Relaxed structures from a DFT study of interstitial H near the interface of amorphous HfO2 on amorphous In3GaZn2O8

They can include metastable forms and reference structures, such as a clean host or a free molecule. Learned potentials proposed many of the starting structures, and made any amorphous part.

A periodic cell (Ga10HHf40In30O160Zn20, charge -1), relaxed in HSE06:
261
Lattice="11 0 0 0 11 0 0 0 26.6804" pbc="T T T"
O 4.342 5.787 0.321
In 1.723 9.252 0.26
O 5.046 0.03 0.537
O 3.479 8.293 0.723
Ga 0.842 4.077 0.752
O 10.518 5.4 0.912
In 9.646 1.825 0.958
Zn 5.079 1.891 1.105
O 0.411 7.794 1.115
O 7.032 5.316 1.433
Zn 6.91 7.409 1.427
O 7.436 9.672 1.472
O 8.865 7.362 1.578
In 9.624 9.406 1.792
In 1.913 0.944 1.941
O 0.614 2.593 1.918
O 0.714 10.216 1.904
O 1.947 5.066 1.968
In 4.854 9.524 1.967
In 3.67 6.529 2.103
Zn 7.223 0.408 2.315
In 8.904 5.272 2.343
O 3.571 2.156 2.438
Ga 0.74 6.465 2.393
O 9.244 0.415 2.49
O 6.453 2.285 2.521
Zn 5.955 4.134 2.461
O 9.179 3.211 2.763
O 5.381 7.631 2.765
O 3.118 10.412 2.94
Zn 3.032 3.822 3.278
O 2.124 7.362 3.259
O 4.612 5.042 3.445
O 10.502 5.971 3.647
O 5.776 10.703 3.563
In 1.54 9.25 3.715
Zn 4.223 0.85 3.854
O 10.265 9.106 3.882
Zn 7.786 2.431 3.978
In 0.009 3.356 4
O 7.897 5.626 4.231
O 0.66 1.285 4.319
In 9.943 0.119 4.541
In 9.23 7.389 4.65
In 5.761 6.582 4.679
O 1.858 3.984 4.767
O 7.274 8.101 4.858
O 8.011 0.671 4.955
In 6.629 9.933 5.347
O 3.465 1.317 5.508
O 9.801 3.667 5.63
O 7.067 3.085 5.679
O 3.825 6.893 5.701
Ga 8.084 4.649 5.845
O 1.844 9.239 5.768
In 2.603 5.242 6.243
In 1.52 1.154 6.269
O 4.725 9.698 6.326
O 6.317 5.502 6.355
O 10.655 0.024 6.547
O 9.923 7.908 6.513
Ga 3.353 8.446 6.561
Ga 4.25 0.398 6.916
Zn 5.51 3.593 6.877
In 7.606 1.421 6.976
Zn 0.305 9.165 6.982
O 7.415 10.364 7.228
O 5.55 1.569 7.409
O 8.817 5.306 7.427
O 3.833 4.237 7.51
O 1.013 5.499 7.486
In 10.555 3.963 7.671
O 2.713 0.275 7.885
O 0.849 2.262 7.93
Ga 9.141 7.052 7.899
O 9.082 2.291 8.063
Zn 6.453 6.019 8.205
O 2.871 8.085 8.324
In 10.278 0.556 8.594
O 7.537 7.58 8.619
O 6.358 4.042 8.784
O 0.469 9.736 8.88
Zn 1.42 6.698 8.997
In 7.016 9.581 9.106
O 10.379 6.999 9.255
Zn 5.429 1.296 9.44
Zn 2.09 1.998 9.412
In 2.592 9.849 9.498
In 4.35 4.433 9.554
O 5.005 10.376 9.557
O 7.298 1.264 9.739
O 9.015 10.033 9.749
In 8.024 3.334 9.771
O 10.014 4.221 9.786
O 3.99 2.441 9.907
O 5.372 6.343 9.862
O 2.69 5.64 10.219
Ga 10.476 8.771 10.278
O 10.403 1.196 10.536
O 2.287 0.48 10.743
O 1.235 7.913 10.745
Ga 9.77 5.898 10.758
In 3.808 7.257 10.848
O 6.542 8.996 11.148
O 1.617 2.989 11.165
O 7.992 5.238 11.165
In 8.502 0.571 11.281
In 6.968 6.999 11.321
O 9.148 7.656 11.296
O 3.469 9.139 11.427
In 10.594 3.029 11.623
Ga 5.09 10.107 11.552
O 8.504 2.689 11.796
Zn 0.739 0.371 11.869
In 3.585 1.912 11.953
O 3.997 4.048 12.136
In 2.007 4.805 12.077
O 10.782 9.671 12.085
O 5.437 0.85 12.206
O 10.842 5.234 12.153
O 5.131 6.798 12.555
In 1.266 8.29 12.798
Zn 8.05 4.204 12.929
O 8.044 10.602 13.025
In 9.065 8.737 13.093
O 10.788 1.498 13.174
Ga 4.899 5.122 13.286
O 2.23 6.47 13.398
O 2.562 1.024 13.545
O 4.981 9.825 13.572
O 7.63 7.333 13.685
O 6.367 4.176 13.772
O 1.185 3.896 13.924
O 10.602 7.531 13.924
Zn 5.877 8.132 14.041
Hf 6.366 0.202 14.278
Zn 3.267 10.384 14.336
O 9.226 4.616 14.411
Hf 0.032 5.611 14.374
Zn 9.782 0.736 14.729
Hf 1.165 2.043 14.697
O 2.17 8.758 14.68
O 4.27 5.273 15.028
H 6.913 9.371 14.998
O 5.229 1.904 15.09
O 8.067 0.527 15.405
Zn 8.236 6.645 15.405
Hf 3.07 6.956 15.362
O 0.474 10.958 15.404
O 10.429 2.452 15.695
Hf 5.821 3.859 15.734
O 4.816 7.942 15.675
O 1.481 5.821 15.919
O 2.445 2.413 16.234
O 10.006 5.971 16.243
O 3.084 10.757 16.289
O 5.795 10.863 16.293
O 7.489 2.838 16.418
Hf 9.257 3.906 16.433
O 6.965 5.429 16.35
Hf 1.361 9.744 16.675
Hf 4.325 1.251 16.848
O 7.699 7.892 16.99
Hf 5.879 8.941 17.063
Hf 7.777 0.954 17.332
O 4.684 3.398 17.334
O 2.46 7.822 17.279
O 10.796 8.309 17.381
O 0.107 4.121 17.634
Hf 0.615 6.432 17.665
O 9.474 10.708 17.668
Hf 1.99 3.337 17.917
O 8.632 4.67 18.231
O 9.227 2.082 18.295
Hf 7.085 6.041 18.303
Hf 9.032 8.821 18.315
O 5.954 1.298 18.374
O 5.355 7.431 18.374
O 4.507 9.887 18.494
O 7.228 10.012 18.477
O 1.286 10.685 18.486
O 3.356 1.935 18.696
O 2.172 5.188 18.733
O 0.886 2.143 19.136
Hf 10.479 0.572 19.239
O 5.967 4.851 19.305
Hf 3.657 8.153 19.337
Hf 5.251 3.031 19.441
Hf 10.036 3.684 19.45
O 10.681 5.899 19.526
O 8.342 7.211 19.483
O 1.51 7.734 19.757
O 10.022 9.492 19.987
Hf 5.879 10.679 19.976
Hf 2.5 0.689 20.08
O 6.825 2.512 20.542
Hf 1.534 5.804 20.636
O 3.64 6.573 20.641
O 4.523 1.027 20.725
O 9.834 1.951 20.733
O 2.726 9.727 20.732
O 8.723 4.528 20.755
O 5.069 9.017 20.888
O 0.646 0.199 21.009
O 0.494 4.006 21.041
Hf 9.297 6.375 21.124
O 4.299 3.701 21.153
Hf 0.716 9.089 21.174
O 7.316 10.63 21.34
O 2.315 1.933 21.718
O 0.103 7 21.893
Hf 7.491 3.528 22.027
Hf 0.336 2.166 22.074
O 8.044 7.632 22.104
Hf 4.391 5.507 22.214
O 6.407 5.243 22.394
O 2.266 5.661 22.536
Hf 4.167 2.153 22.641
Hf 3.905 9.153 22.57
Hf 8.206 9.551 22.65
O 1.965 8.582 22.819
O 10.22 9.425 22.792
O 4.222 0.038 23.123
O 8.848 5.376 23.097
O 6.198 2.381 23.282
O 8.895 2.636 23.305
O 4.79 7.391 23.275
O 4.039 4.061 23.632
O 0.607 0.689 23.726
O 0.43 3.26 23.823
Hf 7.268 6.611 23.803
Hf 1.351 6.889 23.815
O 8.616 10.933 24.247
O 7.281 8.672 24.261
O 3.215 1.831 24.555
Hf 9.726 4.223 24.554
Hf 7.54 1.723 24.689
Hf 10.513 10.264 24.678
O 10.936 5.93 24.904
O 3.739 9.218 24.856
O 6.142 0.211 24.954
O 5.762 5.821 25.002
O 2.81 6.324 25.047
O 0.592 8.524 25.239
Hf 4.134 0.128 25.262
Hf 1.179 1.91 25.26
O 8.051 3.526 25.509
O 8.413 6.284 25.495
Hf 3.857 4.352 25.595
Hf 4.49 7.411 25.584
Hf 7.303 9.905 26.076
O 10.854 0.58 26.193
O 10.605 3.13 26.215
O 9.306 9.165 26.218
O 2.172 3.524 26.276
Zn 6.76 4.708 26.307
O 5.273 3.199 26.401
Hf 10.034 7.126 26.358
O 2.386 0.31 26.512
O 7.96 0.972 26.638
O 6.049 8.316 26.557

A periodic cell (Ga20HHf80In60O320Zn40, charge +1), relaxed in HSE06:
521
Lattice="11 11 0 -11 11 0 0 0 26.6804" pbc="T T T"
O 4.337 5.78 0.325
In 1.72 9.244 0.262
O 4.347 16.786 0.324
In 1.717 20.248 0.277
O -5.959 11.034 0.544
O 5.051 11.025 0.53
O -7.52 8.293 0.725
O 3.477 8.286 0.718
Ga 0.836 4.075 0.752
Ga 0.829 15.076 0.753
O -0.484 5.396 0.912
O -0.493 16.395 0.922
In -1.356 1.823 0.954
In -1.355 12.821 0.958
O 0.412 7.785 1.115
Zn -5.941 12.898 1.101
Zn 5.069 12.883 1.104
O 0.409 18.786 1.123
O -3.974 5.315 1.425
Zn -4.094 7.405 1.42
Zn 6.908 7.404 1.428
O -3.968 16.312 1.434
O -3.566 9.666 1.466
O 7.439 9.668 1.472
O -2.138 7.355 1.569
O -2.138 18.36 1.581
In -1.388 9.401 1.79
In -1.373 20.399 1.802
O 0.596 2.593 1.909
O 0.698 10.215 1.897
In 1.906 11.942 1.926
O 0.602 13.588 1.916
O 0.713 21.206 1.926
O 1.941 5.056 1.982
In -6.156 9.523 1.968
In 4.851 9.521 1.961
In -9.106 11.942 1.957
O 1.942 16.068 1.96
In 3.66 6.526 2.105
In 3.665 17.529 2.101
In -2.105 5.275 2.335
Zn -3.788 11.418 2.274
Zn 7.218 11.411 2.292
Ga 0.735 6.46 2.394
O -7.448 13.162 2.427
O 3.562 13.152 2.433
Zn 5.935 15.131 2.434
In -2.101 16.272 2.356
Ga 0.736 17.461 2.406
O -1.77 11.413 2.489
O 9.242 11.412 2.484
O -4.573 13.284 2.528
O 6.447 13.285 2.509
Zn -5.058 15.138 2.452
O -1.83 3.217 2.772
O -5.619 7.631 2.765
O 5.376 7.629 2.759
O -1.832 14.209 2.777
O 3.112 10.41 2.921
O -7.888 10.411 2.962
Zn 3.023 3.819 3.291
O 2.115 7.361 3.266
Zn 3.019 14.821 3.256
O 2.128 18.35 3.275
O 4.602 5.041 3.449
O 4.604 16.04 3.441
O -5.221 10.703 3.551
O 5.77 10.711 3.552
O -0.494 5.948 3.653
In 1.526 9.255 3.69
O -0.509 16.985 3.66
In 1.553 20.235 3.745
Zn 4.207 11.846 3.846
Zn -6.759 11.87 3.82
O -0.752 9.093 3.881
O -0.722 20.111 3.909
In -0.006 3.406 3.988
Zn -3.237 13.43 3.975
Zn 7.768 13.425 3.962
In -0.003 14.336 4.004
O -3.092 5.639 4.231
O -3.11 16.628 4.243
O 0.651 1.325 4.304
O 0.646 12.273 4.317
In -1.073 11.111 4.529
In 9.953 11.136 4.522
In -5.235 6.578 4.654
In 5.756 6.587 4.661
In -1.768 7.383 4.665
O 1.843 14.986 4.745
In -1.776 18.398 4.66
O 1.854 3.96 4.797
O -3.729 8.092 4.898
O 7.267 8.102 4.862
O 8.018 11.672 4.948
O -3.002 11.676 4.962
In -4.376 9.936 5.328
In 6.629 9.942 5.324
O 3.451 12.308 5.506
O -7.523 12.357 5.47
O -1.187 3.711 5.649
O -1.207 14.664 5.643
O 3.816 6.912 5.677
O 1.835 9.312 5.741
O -3.946 14.097 5.687
O 7.086 14.078 5.676
O 3.85 17.879 5.742
Ga -2.905 4.651 5.836
O -9.147 9.161 5.812
Ga -2.917 15.652 5.849
In 2.596 5.272 6.229
In -9.473 12.259 6.231
In 2.603 16.226 6.212
O -4.686 5.474 6.315
O -6.277 9.716 6.336
O 4.734 9.702 6.323
In 1.512 12.094 6.258
O -4.694 16.521 6.354
O -1.087 7.906 6.542
Ga 3.336 8.475 6.515
O -0.375 11.013 6.54
O 10.694 11.048 6.53
Ga -7.612 8.432 6.59
O -1.142 18.929 6.552
Zn 5.502 14.567 6.829
Ga -6.753 11.432 6.866
Ga 4.241 11.395 6.907
Zn -5.5 14.606 6.884
Zn 0.314 9.161 6.982
In -3.395 12.431 6.96
In 7.627 12.417 6.96
Zn 0.277 20.173 6.956
O 7.456 10.35 7.203
O -3.604 10.37 7.224
O 5.564 12.549 7.384
O -5.454 12.582 7.415
O -2.197 16.291 7.449
O 3.825 4.269 7.508
O -2.221 5.324 7.46
O 1.01 5.525 7.484
O 3.824 15.195 7.471
O 1.006 16.496 7.458
In -0.441 3.998 7.668
In -0.447 14.947 7.664
O -8.287 11.348 7.847
O 0.848 2.296 7.933
Ga -1.843 7.06 7.943
O 2.727 11.268 7.919
O 0.832 13.232 7.916
Ga -1.896 18.03 7.922
O -1.906 2.3 8.061
Zn -4.521 6.001 8.123
O -1.945 13.301 8.091
O 2.8 8.111 8.246
Zn -4.667 17.058 8.17
O -8.009 8.1 8.418
In -0.711 11.566 8.577
In 10.326 11.574 8.563
O 7.513 7.547 8.747
O -3.452 7.567 8.73
O 6.352 15.027 8.768
O -4.67 15.089 8.824
O 0.459 9.754 8.874
O 0.514 20.733 8.865
Zn 1.469 6.723 8.983
Zn 1.367 17.633 8.983
In -3.987 9.662 9.103
In 7.053 9.657 9.09
O -0.589 7.021 9.301
O -0.643 17.999 9.268
In -8.376 9.949 9.438
Zn -5.607 12.318 9.426
Zn 5.424 12.294 9.4
Zn 2.117 12.919 9.357
Zn -8.908 13.04 9.401
In 2.602 9.774 9.54
In 4.342 15.401 9.506
In 4.302 4.477 9.554
O -6.082 10.39 9.605
O 5.051 10.363 9.581
In -2.968 3.349 9.728
O -5.658 6.345 9.72
O 9.071 10.024 9.74
O -3.741 12.23 9.745
O 7.3 12.233 9.687
O -0.974 4.239 9.791
O 5.25 6.428 9.835
O -1.984 10.037 9.752
In -2.988 14.349 9.762
O -0.961 15.223 9.804
O 3.985 13.415 9.887
O -7.029 13.472 9.904
O 2.698 16.619 10.164
O 2.648 5.655 10.256
Ga -0.517 8.797 10.268
Ga -0.479 19.761 10.252
O -0.565 1.201 10.514
In -7.233 7.362 10.521
O -0.587 12.193 10.526
O 1.33 8.044 10.731
O 2.293 11.441 10.741
O -8.709 11.491 10.748
O 1.273 18.863 10.693
Ga -1.225 5.904 10.778
Ga -1.21 16.884 10.781
In -4.037 7.031 11.019
In 6.987 7.038 10.982
In 3.752 7.185 11.148
O -4.463 9.036 11.112
O 1.632 2.987 11.197
O -3.016 5.257 11.155
O 6.7 9.07 11.193
In 8.521 11.605 11.218
O 1.638 13.977 11.162
O -2.997 16.263 11.171
O -1.877 7.654 11.32
In -2.484 11.579 11.262
O -1.815 18.643 11.341
O -7.534 9.092 11.544
O 3.593 9.154 11.535
Ga 5.19 10.119 11.542
In -0.402 3.034 11.599
Ga -5.916 10.108 11.579
In -0.384 14.014 11.611
O -2.494 2.707 11.747
Zn 0.737 11.356 11.846
O -2.485 13.702 11.773
Zn -10.261 11.373 11.864
In -7.445 12.938 11.944
In 3.547 12.904 11.926
In 2.053 15.815 12.03
O 4.03 4.072 12.128
In 2.019 4.798 12.12
O -0.237 9.67 12.088
O 4.022 15.044 12.091
O -0.14 20.626 12.081
O -0.147 5.237 12.169
O -5.613 11.872 12.226
O 5.426 11.88 12.217
O -0.114 16.266 12.178
O -5.758 6.779 12.441
O 5.402 6.752 12.547
In 1.472 19.334 12.699
In 1.286 8.319 12.804
Zn -2.968 4.205 12.895
Zn -2.918 15.217 12.923
O -2.995 10.659 13.007
O 8.074 10.758 13.008
In -1.964 19.873 12.99
In -1.924 8.773 13.085
O -0.188 1.508 13.162
O 2.586 6.6 13.17
O -0.19 12.48 13.166
Ga 4.957 16.126 13.203
Ga 4.983 5.098 13.275
O 2.14 17.436 13.429
O -5.841 9.842 13.641
O -8.401 12.006 13.565
O 2.621 11.961 13.553
O 5.233 9.854 13.671
O -4.586 15.112 13.795
O 6.369 15.131 13.764
O 1.21 3.93 13.95
O -0.343 7.491 13.867
Zn -5.217 8.004 13.925
O 1.234 14.824 13.922
O -3.345 7.673 14.026
Zn 5.887 8.039 13.99
O -0.342 18.621 14.035
O 7.757 7.763 14.09
Hf -4.659 11.4 14.207
Hf 6.353 11.436 14.215
Zn 3.398 10.336 14.333
O -1.814 4.571 14.408
Hf -0.055 5.578 14.374
Zn -7.642 10.38 14.36
O -1.698 15.572 14.383
Hf 0.148 16.482 14.359
O -8.754 8.756 14.623
O 2.229 8.761 14.65
Hf 1.181 2.039 14.691
Zn -1.224 11.733 14.717
Zn 9.788 11.73 14.721
Hf 1.203 12.941 14.706
H -0.25 19 14.92
O 4.327 5.306 15.009
O 4.309 16.324 14.953
O -5.777 12.936 15.085
O 5.196 12.938 15.077
Hf 3.128 6.993 15.346
O -10.512 10.93 15.398
O 0.486 10.929 15.389
O -2.941 11.443 15.382
O 8.07 11.43 15.391
Hf 3.094 17.972 15.371
Zn -2.755 6.721 15.548
Zn -2.671 17.717 15.551
O -0.561 2.433 15.675
O -6.134 7.968 15.659
O 4.886 7.987 15.665
O -0.542 13.416 15.692
Hf 5.799 14.916 15.739
O 1.467 5.919 15.808
Hf -5.152 14.904 15.767
O 1.542 16.78 15.933
O -1.022 5.955 16.24
O -5.169 10.757 16.158
O 5.851 10.786 16.183
O -8.539 13.394 16.228
O 2.468 13.379 16.23
O -0.928 16.962 16.202
O -7.883 10.74 16.299
O 3.114 10.729 16.282
Hf -1.762 3.864 16.435
O -4.066 5.45 16.381
O -3.488 13.818 16.37
O 7.469 13.808 16.355
Hf -1.713 14.878 16.415
O -4.013 16.461 16.357
Hf 1.379 9.728 16.689
Hf -9.611 9.768 16.719
Hf -6.65 12.239 16.842
Hf 4.337 12.229 16.843
O -3.368 7.949 17.042
O 7.649 7.945 17.047
Hf -5.205 8.931 17.18
Hf 5.811 8.944 17.194
O 2.441 18.84 17.239
O 2.476 7.834 17.25
Hf -3.207 11.933 17.316
Hf 7.775 11.933 17.314
O -6.312 14.39 17.328
O 4.669 14.408 17.326
O -0.221 19.305 17.311
O -0.211 8.294 17.379
O 0.126 4.128 17.591
Hf 0.629 6.419 17.635
O 0.126 15.117 17.615
O -1.53 10.7 17.664
O 9.468 10.711 17.674
Hf 0.644 17.421 17.673
Hf 2.002 3.326 17.911
Hf 2.01 14.334 17.904
O -1.77 2.102 18.242
O -2.377 4.667 18.21
O -2.346 15.684 18.191
Hf -3.927 6.029 18.345
Hf -1.968 8.822 18.336
O -5.053 12.277 18.314
O 5.941 12.284 18.323
O -1.767 13.086 18.264
Hf -3.902 17.036 18.332
Hf -1.966 19.832 18.331
O -5.7 7.396 18.424
O 5.317 7.404 18.421
O -6.507 9.895 18.523
O 4.499 9.903 18.522
O -3.787 10.033 18.503
O 7.22 10.033 18.511
O -9.714 10.694 18.494
O 1.29 10.681 18.473
O 2.174 5.193 18.7
O -7.639 12.909 18.679
O 3.364 12.912 18.678
O 2.18 16.185 18.736
O 0.886 2.151 19.123
O 0.898 13.145 19.122
Hf -0.527 0.589 19.242
Hf -0.516 11.579 19.232
O -5.01 15.819 19.299
O 5.973 15.825 19.333
Hf -0.957 3.699 19.433
Hf -7.356 8.16 19.43
Hf 3.635 8.159 19.404
Hf -5.751 14.011 19.444
Hf 5.24 14.011 19.447
Hf -0.956 14.689 19.438
O -0.316 5.897 19.499
O -2.659 7.204 19.489
O -0.31 16.9 19.511
O -2.646 18.209 19.489
O 1.52 18.738 19.748
O 1.52 7.74 19.753
O -0.981 9.501 19.989
Hf -5.109 10.701 20.019
Hf 5.892 10.707 20.028
O -0.968 20.498 19.982
Hf -8.503 11.701 20.099
Hf 2.497 11.695 20.087
O -4.173 13.455 20.513
O 6.822 13.455 20.513
Hf 1.532 5.8 20.63
O 3.636 6.562 20.649
O -1.176 1.966 20.705
O -2.291 4.522 20.727
O 2.72 9.734 20.744
O -6.485 12.039 20.723
O 4.515 12.043 20.723
O -1.167 12.957 20.71
O -2.298 15.524 20.719
Hf 1.533 16.794 20.651
O 3.632 17.567 20.675
O -8.286 9.739 20.755
O -5.94 9.03 20.906
O 5.068 9.035 20.903
O 0.484 4.011 21.028
O -10.369 11.21 21.008
O 0.638 11.202 21
O 0.479 15.01 21.036
Hf -1.698 6.361 21.134
O -6.689 14.698 21.148
Hf -1.697 17.36 21.139
Hf 0.711 9.091 21.188
O 4.306 14.697 21.16
Hf 0.709 20.093 21.195
O -3.687 10.633 21.374
O 7.324 10.637 21.375
O -8.699 12.946 21.721
O 2.304 12.939 21.717
O 0.111 6.997 21.874
O 0.112 17.998 21.881
Hf -3.509 14.499 22.001
Hf 7.489 14.499 21.999
Hf 0.316 2.168 22.082
O -2.954 7.621 22.099
Hf 0.322 13.161 22.08
O -2.953 18.62 22.101
Hf 4.396 5.501 22.23
Hf 4.397 16.496 22.246
O -4.585 5.219 22.395
O -4.587 16.218 22.392
O 2.261 5.649 22.528
O 2.258 16.643 22.547
Hf -7.1 9.156 22.612
Hf 3.904 9.151 22.601
Hf -2.787 9.534 22.664
Hf 8.212 9.534 22.669
Hf -6.841 13.158 22.657
Hf 4.158 13.155 22.656
O 1.966 8.575 22.82
O -0.773 9.415 22.793
O 1.965 19.574 22.827
O -0.773 20.414 22.794
O -2.134 5.372 23.075
O -6.789 11.05 23.128
O 4.217 11.044 23.122
O -2.137 16.367 23.075
O -2.099 2.627 23.277
O -6.207 7.387 23.279
O 4.798 7.383 23.268
O -4.803 13.367 23.261
O 6.2 13.366 23.26
O -2.107 13.627 23.284
O 4.038 4.057 23.634
O 4.04 15.052 23.646
O 0.599 0.691 23.724
O 0.6 11.688 23.719
O 0.43 3.262 23.819
Hf -3.723 6.592 23.802
Hf 1.356 6.877 23.819
O 0.425 14.258 23.82
Hf -3.728 17.592 23.802
Hf 1.354 17.878 23.831
O -3.709 8.652 24.265
O 7.288 8.651 24.268
O -2.381 10.921 24.251
O 8.624 10.919 24.251
Hf -1.279 4.224 24.551
O -7.786 12.837 24.568
O 3.211 12.829 24.562
Hf -1.281 15.223 24.555
Hf -0.482 10.258 24.685
Hf -3.462 12.712 24.68
Hf 7.544 12.708 24.674
Hf -0.479 21.256 24.691
O 3.753 9.212 24.848
O -0.058 5.922 24.904
O -7.249 9.218 24.853
O 6.145 11.202 24.945
O -0.061 16.92 24.913
O -5.235 5.817 24.999
O 5.764 5.816 25.003
O 2.818 6.318 25.038
O -4.86 11.203 24.953
O 2.814 17.318 25.051
O 0.596 8.517 25.238
O 0.598 19.517 25.247
Hf 1.173 1.91 25.263
Hf -6.869 11.132 25.277
Hf 4.136 11.126 25.267
Hf 1.173 12.91 25.257
O -2.962 3.516 25.48
O -2.572 6.251 25.482
O -2.96 14.516 25.489
O -2.575 17.252 25.483
Hf 3.853 4.346 25.601
Hf -6.502 7.405 25.588
Hf 4.497 7.403 25.592
Hf 3.848 15.348 25.611
Hf -3.693 9.898 26.072
Hf 7.307 9.9 26.08
O -0.144 0.574 26.198
O -0.405 3.127 26.206
O -1.691 9.157 26.215
O -0.146 11.579 26.191
O -0.404 14.128 26.211
O -1.692 20.156 26.22
O 2.164 3.526 26.276
Zn -4.239 4.695 26.302
O 2.164 14.517 26.282
Zn -4.236 15.699 26.309
Hf -0.962 7.119 26.357
O -5.727 14.197 26.398
O 5.266 14.201 26.413
Hf -0.967 18.117 26.368
O -8.618 11.302 26.518
O 2.384 11.297 26.507
O -4.95 8.313 26.553
O 6.051 8.312 26.56
O -3.043 11.97 26.638
O 7.96 11.971 26.631
